Relaxed structures from a DFT study of BI3 adsorbed on hydroxylated α-Al2O3(0001), with 15.3 bridging OH per nm²

They can include metastable forms and reference structures, such as a clean host or a free molecule. Learned potentials proposed many of the starting structures, and made any amorphous part.

A slab (Al49BH21I3O84), relaxed in r2SCAN+rVV10 with the first 35 atoms held:
158
Lattice="12.5758 0 0 -6.2879 10.891 0 0 0 28" pbc="T T F"
Al 0.001 0 5
Al 8.085 1.556 5
Al 3.594 3.112 5
Al -0.897 4.668 5
Al 7.187 6.224 5
Al 2.696 7.78 5
Al -1.796 9.335 5
O 11.002 0.59 5.137
O 1.299 1.069 5.137
O 3.871 1.453 5.137
O 6.511 2.146 5.137
O 9.383 2.625 5.137
O -0.621 3.009 5.137
O 2.019 3.702 5.137
O 4.892 4.181 5.137
O 7.464 4.565 5.137
O -2.472 5.258 5.137
O 0.401 5.737 5.137
O 2.972 6.121 5.137
O 5.612 6.814 5.137
O -4.091 7.293 5.137
O -1.519 7.677 5.137
O 1.121 8.369 5.137
O 3.994 8.848 5.137
O 6.565 9.233 5.137
O -3.37 9.925 5.137
O -0.498 10.404 5.137
O 2.074 10.789 5.137
Al 5.391 1.038 6.002
Al 0.899 2.594 6.002
Al 8.984 4.149 6.002
Al 4.492 5.705 6.002
Al 0.001 7.261 6.002
Al -4.49 8.817 6.002
Al 3.594 10.373 6.002
Al 2.696 0.517 6.283
Al 10.781 2.076 6.277
Al 6.288 3.635 6.281
Al 1.798 5.189 6.28
Al -2.695 6.744 6.286
Al 5.391 8.296 6.283
Al 0.898 9.85 6.282
O 4.279 0.059 7.294
O 6.784 0.552 7.285
O 9.591 0.929 7.277
O -0.224 1.623 7.268
O 2.3 2.113 7.275
O 5.104 2.484 7.282
O 7.868 3.178 7.275
O 10.383 3.673 7.272
O 0.615 4.045 7.275
O 3.38 4.732 7.279
O 5.892 5.225 7.279
O 8.7 5.603 7.275
O -1.113 6.292 7.28
O 1.4 6.779 7.272
O 4.21 7.154 7.279
O 6.97 7.846 7.278
O -3.094 8.35 7.297
O -0.282 8.721 7.291
O 2.477 9.4 7.286
O 4.987 9.893 7.274
O -4.769 10.269 7.288
Al 12.564 -0.001 8.14
Al 8.083 1.558 8.128
Al 3.59 3.115 8.151
Al -0.898 4.669 8.153
Al 7.189 6.229 8.156
Al 2.7 7.766 8.154
Al -1.79 9.329 8.186
Al 5.384 1.039 8.606
Al 0.89 2.612 8.596
Al 8.991 4.162 8.605
Al 4.494 5.7 8.619
Al -0.008 7.25 8.617
Al -4.491 8.819 8.628
Al 3.584 10.364 8.614
O 1.07 0.973 9.42
O 9.222 2.518 9.44
O 1.316 8.242 9.445
O 8.341 0.125 9.48
O 11.169 0.473 9.463
O 3.867 1.642 9.474
O 6.707 2.039 9.458
O -0.619 3.233 9.454
O 2.218 3.578 9.457
O 4.716 4.054 9.464
O 7.47 4.792 9.454
O -2.28 5.145 9.458
O 0.228 5.622 9.463
O 2.978 6.336 9.469
O 5.798 6.695 9.471
O 8.299 7.185 9.461
O -1.522 7.911 9.463
O 3.806 8.739 9.47
O 6.552 9.454 9.452
O -3.163 9.853 9.532
O -0.704 10.333 9.539
Al 2.591 0.55 10.313
Al 0.9 9.804 10.344
Al 10.805 2.074 10.39
Al 6.312 3.648 10.379
Al 1.82 5.169 10.402
Al -2.687 6.733 10.4
Al 5.392 8.288 10.404
Al 12.53 0.001 10.718
Al 8.136 1.626 10.668
Al 3.607 3.095 10.729
Al -0.903 4.683 10.724
Al 7.172 6.244 10.736
Al 2.677 7.803 10.737
Al -1.822 9.349 10.823
H 5.994 1.134 11.537
O 2.502 1.935 11.541
O 5.177 2.583 11.538
O -0.224 8.876 11.517
O -4.764 10.444 11.504
O 6.842 0.576 11.605
O 9.593 1.09 11.568
O -0.425 1.531 11.607
O 7.69 3.108 11.587
O -2.041 3.547 11.587
O 0.639 4.19 11.564
O 3.193 4.609 11.626
O 6.029 5.098 11.594
O 8.705 5.745 11.57
O -1.319 6.189 11.612
O 1.558 6.659 11.604
O 4.209 7.332 11.581
O 6.761 7.762 11.624
O -2.975 8.182 11.568
O 2.241 9.366 11.593
O 5.131 9.774 11.61
H 2.999 9.972 11.644
H 0.314 2.159 11.651
H 8.418 3.75 11.655
H 3.942 5.227 11.676
H -0.581 6.813 11.684
H 7.515 8.374 11.666
O -2.108 10.65 12.157
H -4.656 10.667 12.442
H 9.737 1.327 12.485
H 2.522 1.757 12.492
H 5.283 2.736 12.489
H -1.72 3.304 12.458
H 0.803 4.407 12.482
H 6.344 4.83 12.461
H 8.893 5.99 12.477
H 1.878 6.419 12.477
H 4.392 7.546 12.495
H -2.735 7.989 12.489
H -0.037 8.894 12.462
H 5.483 9.536 12.471
H 6.954 0.466 12.584
B -2.094 10.642 13.485
I 2.25 0.525 14.618
I 5.861 1.192 14.583
I -1.632 8.616 14.602

A slab (Al49BH21I3O84), relaxed in r2SCAN+rVV10 with the first 35 atoms held:
158
Lattice="12.5758 0 0 -6.2879 10.891 0 0 0 28" pbc="T T F"
Al 0.001 0 5
Al 8.085 1.556 5
Al 3.594 3.112 5
Al -0.897 4.668 5
Al 7.187 6.224 5
Al 2.696 7.78 5
Al -1.796 9.335 5
O 11.002 0.59 5.137
O 1.299 1.069 5.137
O 3.871 1.453 5.137
O 6.511 2.146 5.137
O 9.383 2.625 5.137
O -0.621 3.009 5.137
O 2.019 3.702 5.137
O 4.892 4.181 5.137
O 7.464 4.565 5.137
O -2.472 5.258 5.137
O 0.401 5.737 5.137
O 2.972 6.121 5.137
O 5.612 6.814 5.137
O -4.091 7.293 5.137
O -1.519 7.677 5.137
O 1.121 8.369 5.137
O 3.994 8.848 5.137
O 6.565 9.233 5.137
O -3.37 9.925 5.137
O -0.498 10.404 5.137
O 2.074 10.789 5.137
Al 5.391 1.038 6.002
Al 0.899 2.594 6.002
Al 8.984 4.149 6.002
Al 4.492 5.705 6.002
Al 0.001 7.261 6.002
Al -4.49 8.817 6.002
Al 3.594 10.373 6.002
Al 2.696 0.514 6.28
Al 10.78 2.075 6.277
Al 6.291 3.633 6.278
Al 1.796 5.191 6.279
Al -2.693 6.745 6.285
Al 5.39 8.298 6.282
Al 0.899 9.851 6.283
O 4.276 0.061 7.291
O 6.783 0.557 7.286
O 9.594 0.932 7.274
O -0.222 1.622 7.27
O 2.299 2.109 7.274
O 5.102 2.484 7.279
O 7.868 3.176 7.278
O 10.385 3.673 7.275
O 0.616 4.044 7.275
O 3.383 4.73 7.279
O 5.892 5.222 7.283
O 8.703 5.603 7.271
O -1.112 6.292 7.279
O 1.401 6.779 7.273
O 4.209 7.152 7.279
O 6.969 7.847 7.276
O -3.095 8.351 7.295
O -0.282 8.719 7.287
O 2.479 9.4 7.28
O 4.988 9.893 7.272
O -4.771 10.269 7.288
Al 8.09 1.555 8.146
Al 3.59 3.109 8.126
Al 7.196 6.233 8.148
Al 6.274 10.886 8.145
Al -0.894 4.675 8.155
Al 2.695 7.772 8.155
Al -1.789 9.329 8.186
Al 5.387 1.025 8.604
Al 0.879 2.606 8.595
Al 9.005 4.153 8.6
Al 4.494 5.702 8.615
Al -0.003 7.263 8.624
Al -4.491 8.823 8.629
Al 3.58 10.365 8.615
O 1.072 0.971 9.428
O 2.216 3.582 9.439
O 7.487 4.803 9.438
O 8.344 0.126 9.461
O 11.169 0.474 9.463
O 3.872 1.638 9.486
O 6.683 2.046 9.465
O 9.2 2.516 9.454
O -0.623 3.235 9.456
O 4.725 4.038 9.476
O -2.279 5.147 9.46
O 0.228 5.625 9.465
O 2.979 6.329 9.465
O 5.798 6.689 9.468
O 8.296 7.187 9.46
O -1.53 7.905 9.461
O 1.317 8.254 9.451
O 3.81 8.736 9.463
O 6.55 9.454 9.454
O -3.167 9.852 9.528
O -0.715 10.319 9.518
Al 2.59 0.534 10.326
Al 6.36 3.669 10.319
Al 10.785 2.079 10.393
Al 1.816 5.176 10.4
Al -2.687 6.733 10.403
Al 5.386 8.289 10.398
Al 0.892 9.847 10.397
Al 12.518 0.008 10.726
Al 8.095 1.572 10.715
Al 3.563 3.095 10.671
Al -0.903 4.687 10.728
Al 7.167 6.249 10.73
Al 2.673 7.804 10.731
Al -1.804 9.353 10.813
O 2.486 1.944 11.526
O -0.233 8.833 11.514
O -4.776 10.459 11.509
O 6.865 0.519 11.562
O 9.609 1.095 11.563
O -0.431 1.541 11.609
H 5.591 1.592 11.577
H 0.313 2.164 11.639
O 5.172 2.52 11.618
O 7.671 3.103 11.583
O -2.047 3.559 11.59
H 8.419 3.721 11.647
O 0.645 4.188 11.558
O 3.215 4.585 11.614
O 6.028 5.063 11.572
O 8.696 5.752 11.568
O -1.32 6.193 11.619
O 1.572 6.643 11.603
O 4.212 7.317 11.568
O 6.749 7.754 11.622
O -2.968 8.195 11.555
O 2.26 9.34 11.6
O 5.132 9.769 11.617
H 3.954 5.216 11.658
H -0.598 6.84 11.674
H 7.505 8.364 11.671
H 3.009 9.954 11.664
O -2.123 10.676 12.131
H 6.374 4.787 12.425
H 7.012 0.256 12.486
H 9.768 1.277 12.489
H 2.594 1.833 12.482
H -1.726 3.301 12.457
H 0.815 4.401 12.477
H 8.882 5.981 12.48
H 1.887 6.421 12.481
H 4.385 7.546 12.481
H -2.886 8.058 12.505
H -0.023 8.955 12.453
H 5.497 9.519 12.47
H -4.619 10.499 12.461
H 5.08 2.702 12.588
B -2.111 10.679 13.463
I 3.874 1.963 14.547
I -3.794 9.428 14.578
I -0.151 9.993 14.601

A slab (Al49BH21I3O84), relaxed in r2SCAN+rVV10 with the first 35 atoms held:
158
Lattice="12.5758 0 0 -6.2879 10.891 0 0 0 28" pbc="T T F"
Al 0.001 0 5
Al 8.085 1.556 5
Al 3.594 3.112 5
Al -0.897 4.668 5
Al 7.187 6.224 5
Al 2.696 7.78 5
Al -1.796 9.335 5
O 11.002 0.59 5.137
O 1.299 1.069 5.137
O 3.871 1.453 5.137
O 6.511 2.146 5.137
O 9.383 2.625 5.137
O -0.621 3.009 5.137
O 2.019 3.702 5.137
O 4.892 4.181 5.137
O 7.464 4.565 5.137
O -2.472 5.258 5.137
O 0.401 5.737 5.137
O 2.972 6.121 5.137
O 5.612 6.814 5.137
O -4.091 7.293 5.137
O -1.519 7.677 5.137
O 1.121 8.369 5.137
O 3.994 8.848 5.137
O 6.565 9.233 5.137
O -3.37 9.925 5.137
O -0.498 10.404 5.137
O 2.074 10.789 5.137
Al 5.391 1.038 6.002
Al 0.899 2.594 6.002
Al 8.984 4.149 6.002
Al 4.492 5.705 6.002
Al 0.001 7.261 6.002
Al -4.49 8.817 6.002
Al 3.594 10.373 6.002
Al 2.694 0.516 6.283
Al 10.777 2.071 6.283
Al 6.292 3.629 6.279
Al 1.797 5.187 6.275
Al -2.696 6.745 6.283
Al 5.394 8.3 6.279
Al 0.897 9.858 6.281
O 4.272 0.068 7.281
O 6.785 0.56 7.279
O 9.593 0.933 7.278
O -0.222 1.627 7.291
O 2.292 2.117 7.276
O 5.105 2.492 7.275
O 7.868 3.176 7.28
O 10.387 3.661 7.286
O 0.606 4.044 7.282
O 3.377 4.732 7.276
O 5.895 5.226 7.28
O 8.703 5.596 7.277
O -1.105 6.288 7.289
O 1.399 6.776 7.289
O 4.217 7.162 7.262
O 6.974 7.842 7.28
O -3.091 8.337 7.277
O -0.288 8.712 7.277
O 2.478 9.406 7.273
O 4.991 9.895 7.277
O -4.779 10.267 7.277
Al 3.596 3.107 8.136
Al -0.906 4.661 8.143
Al 2.711 7.8 8.136
Al 8.081 1.553 8.161
Al 7.202 6.225 8.161
Al -1.803 9.337 8.159
Al 6.285 10.883 8.16
Al 5.381 1.037 8.619
Al 0.883 2.573 8.614
Al 8.969 4.138 8.62
Al 4.535 5.707 8.589
Al -0.009 7.279 8.61
Al -4.5 8.816 8.619
Al 3.586 10.383 8.621
O 2.169 3.611 9.449
O -2.287 5.153 9.443
O 3.023 6.381 9.399
O 1.309 8.264 9.446
O 8.348 0.121 9.466
O 11.178 0.477 9.471
O 1.1 0.948 9.458
O 3.847 1.682 9.453
O 6.679 2.04 9.47
O 9.193 2.51 9.466
O -0.588 3.238 9.544
O 4.68 4.081 9.472
O 7.455 4.785 9.465
O 0.218 5.586 9.496
O 5.805 6.702 9.465
O 8.301 7.183 9.467
O -1.522 7.896 9.463
O 3.803 8.75 9.467
O 6.554 9.446 9.467
O -3.194 9.808 9.47
O -0.694 10.296 9.465
Al 1.887 5.276 10.171
Al 2.673 0.505 10.41
Al 10.768 2.045 10.437
Al 6.274 3.635 10.413
Al -2.699 6.754 10.397
Al 5.382 8.28 10.406
Al 0.886 9.859 10.399
Al 8.049 1.578 10.736
Al 3.559 3.103 10.701
Al -0.994 4.683 10.713
Al 7.167 6.238 10.741
Al 2.661 7.824 10.726
Al -1.823 9.362 10.74
Al 6.253 10.884 10.734
O 2.372 2.019 11.533
O 1.502 6.611 11.452
O 6.906 0.451 11.597
O 9.575 1.095 11.59
O -0.471 1.481 11.648
O 5.075 2.679 11.577
O 7.642 3.099 11.627
O 10.507 3.547 11.551
H 8.386 3.723 11.648
O 2.976 4.59 11.576
O 6.023 5.116 11.605
O 8.718 5.762 11.559
O -1.306 6.189 11.608
H -0.551 6.801 11.64
O 4.175 7.286 11.563
O 6.749 7.753 11.63
O -2.942 8.218 11.605
O -0.279 8.874 11.559
O 2.246 9.317 11.633
O 5.11 9.752 11.597
O -4.785 10.43 11.586
O -2.243 10.884 11.617
H 4.788 0.616 11.674
H 7.485 8.385 11.679
H 2.996 9.935 11.685
H 0.272 2.074 11.812
H 3.621 5.267 11.844
H 1.471 4.124 12.326
H 1.612 6.437 12.402
H 7.229 0.197 12.465
H 9.771 1.321 12.501
H 2.522 1.871 12.478
H 5.217 2.847 12.508
H -1.977 3.442 12.511
O 0.505 4.114 12.537
H 6.354 4.855 12.468
H 8.924 5.904 12.485
H 4.326 7.497 12.486
H -2.623 7.965 12.474
H -0.085 9.025 12.485
H 5.434 9.522 12.471
H -4.633 10.698 12.495
B 0.439 4.145 13.956
I -1.65 3.971 14.807
I 1.364 6.091 14.813
I 1.691 2.403 14.852
